Relaxed crystal structures

Ba3SrO4 (Pm-3m), relaxed in r2SCAN:
{"group": "Pm-3m", "cell": {"a": 5.462}, "sites": [["Ba", "3c", 0, 0.5, 0.5], ["Sr", "1a", 0, 0, 0], ["O", "1b", 0.5, 0.5, 0.5], ["O", "3d", 0.5, 0, 0]]}

BaBe3O4 (P-62c), relaxed in r2SCAN:
{"group": "P-62c", "cell": {"a": 4.65, "c": 9.221}, "sites": [["Ba", "2d", "2/3", "1/3", 0.25], ["Be", "2a", 0, 0, 0], ["Be", "4f", "1/3", "2/3", 0.0709], ["O", "6g", 0.333, 0, 0], ["O", "2c", "1/3", "2/3", 0.25]]}

MgZn3O4 (P-43m), relaxed in r2SCAN:
{"group": "P-43m", "cell": {"a": 4.553}, "sites": [["Zn", "3c", 0, 0.5, 0.5], ["Mg", "1a", 0, 0, 0], ["O", "4e", 0.2488, 0.2488, 0.2488]]}

Li3TaO4 (I-43m), relaxed in r2SCAN:
{"group": "I-43m", "cell": {"a": 8.405}, "sites": [["Ta", "8c", 0.1402, 0.1402, 0.1402], ["Li", "24g", 0.3788, 0.3788, 0.1034], ["O", "8c", 0.8877, 0.8877, 0.8877], ["O", "24g", 0.123, 0.123, 0.3626]]}

CaBe3O4 (P-62c), relaxed in r2SCAN:
{"group": "P-62c", "cell": {"a": 4.543, "c": 8.716}, "sites": [["Ca", "2d", "2/3", "1/3", 0.25], ["Be", "2a", 0, 0, 0], ["Be", "4f", "1/3", "2/3", 0.0706], ["O", "6g", 0.3354, 0, 0], ["O", "2c", "1/3", "2/3", 0.25]]}

BaBe3O4 (P6322), relaxed in r2SCAN:
{"group": "P6_322", "cell": {"a": 4.65, "c": 9.223}, "sites": [["Ba", "2d", "2/3", "1/3", 0.25], ["Be", "2a", 0, 0, 0], ["Be", "4f", "1/3", "2/3", 0.0709], ["O", "6g", 0.333, 0, 0], ["O", "2c", "1/3", "2/3", 0.25]]}

SrBe3O4 (P6322), relaxed in r2SCAN:
{"group": "P6_322", "cell": {"a": 4.586, "c": 8.923}, "sites": [["Sr", "2d", "2/3", "1/3", 0.25], ["Be", "2a", 0, 0, 0], ["Be", "4f", "1/3", "2/3", 0.0711], ["O", "6g", 0.3344, 0, 0], ["O", "2c", "1/3", "2/3", 0.25]]}

Ba3SiO4 (I4/mcm), relaxed in r2SCAN:
{"group": "I4/mcm", "cell": {"a": 7.249, "c": 11.554}, "sites": [["Ba", "4a", 0, 0, 0.25], ["Ba", "8h", 0.1814, 0.6814, 0], ["Si", "4b", 0, 0.5, 0.25], ["O", "16l", 0.1273, 0.6273, 0.6631]]}

PbBe3O4 (P-62c), relaxed in r2SCAN:
{"group": "P-62c", "cell": {"a": 4.598, "c": 9.039}, "sites": [["Pb", "2d", "2/3", "1/3", 0.25], ["Be", "2a", 0, 0, 0], ["Be", "4f", "1/3", "2/3", 0.0699], ["O", "6g", 0.3342, 0, 0], ["O", "2c", "1/3", "2/3", 0.25]]}
